Relaxed crystal structures

GdCuOSe (P4/nmm), relaxed in r2SCAN:
{"group": "P4/nmm", "origin": 2, "cell": {"a": 3.908, "c": 8.744}, "sites": [["Gd", "2c", 0.25, 0.25, 0.3677], ["Cu", "2a", 0.75, 0.25, 0], ["O", "2b", 0.75, 0.25, 0.5], ["Se", "2c", 0.25, 0.25, 0.8215]]}

VCrReMn (P4/nmm), relaxed in r2SCAN:
{"group": "P4/nmm", "origin": 2, "cell": {"a": 4.233, "c": 5.996}, "sites": [["V", "2a", 0.75, 0.25, 0], ["Cr", "2b", 0.75, 0.25, 0.5], ["Mn", "2c", 0.25, 0.25, 0.2515], ["Re", "2c", 0.25, 0.25, 0.7521]]}

VCrReMn (P4/nmm), no spin, relaxed in r2SCAN:
{"group": "P4/nmm", "origin": 2, "cell": {"a": 4.122, "c": 5.863}, "sites": [["V", "2a", 0.75, 0.25, 0], ["Cr", "2b", 0.75, 0.25, 0.5], ["Mn", "2c", 0.25, 0.25, 0.24], ["Re", "2c", 0.25, 0.25, 0.7402]]}

Ir2BeZn (P4/mmm), relaxed in r2SCAN:
{"group": "P4/mmm", "cell": {"a": 2.854, "c": 5.999}, "sites": [["Be", "1a", 0, 0, 0], ["Zn", "1b", 0, 0, 0.5], ["Ir", "2h", 0.5, 0.5, 0.225]]}

VRuIrZn (P4/nmm), relaxed in r2SCAN:
{"group": "P4/nmm", "origin": 2, "cell": {"a": 4.225, "c": 5.988}, "sites": [["Ru", "2a", 0.75, 0.25, 0], ["Ir", "2b", 0.75, 0.25, 0.5], ["V", "2c", 0.25, 0.25, 0.2383], ["Zn", "2c", 0.25, 0.25, 0.7511]]}

VCoOsZn (P4/nmm), relaxed in r2SCAN:
{"group": "P4/nmm", "origin": 2, "cell": {"a": 4.166, "c": 5.822}, "sites": [["Os", "2a", 0.75, 0.25, 0], ["Co", "2b", 0.75, 0.25, 0.5], ["V", "2c", 0.25, 0.25, 0.2484], ["Zn", "2c", 0.25, 0.25, 0.724]]}

VRuRhZn (P4/nmm), relaxed in r2SCAN:
{"group": "P4/nmm", "origin": 2, "cell": {"a": 4.218, "c": 5.96}, "sites": [["Ru", "2a", 0.75, 0.25, 0], ["Rh", "2b", 0.75, 0.25, 0.5], ["V", "2c", 0.25, 0.25, 0.2368], ["Zn", "2c", 0.25, 0.25, 0.7452]]}

MoTcRuZn (P4/nmm), relaxed in r2SCAN:
{"group": "P4/nmm", "origin": 2, "cell": {"a": 4.313, "c": 6.118}, "sites": [["Ru", "2a", 0.75, 0.25, 0], ["Tc", "2b", 0.75, 0.25, 0.5], ["Mo", "2c", 0.25, 0.25, 0.2549], ["Zn", "2c", 0.25, 0.25, 0.7572]]}

VRuRhZn (F-43m), relaxed in r2SCAN:
{"group": "F-43m", "cell": {"a": 5.961}, "sites": [["Zn", "4a", 0, 0, 0], ["V", "4b", 0.5, 0.5, 0.5], ["Ru", "4c", 0.25, 0.25, 0.25], ["Rh", "4d", 0.75, 0.75, 0.75]]}
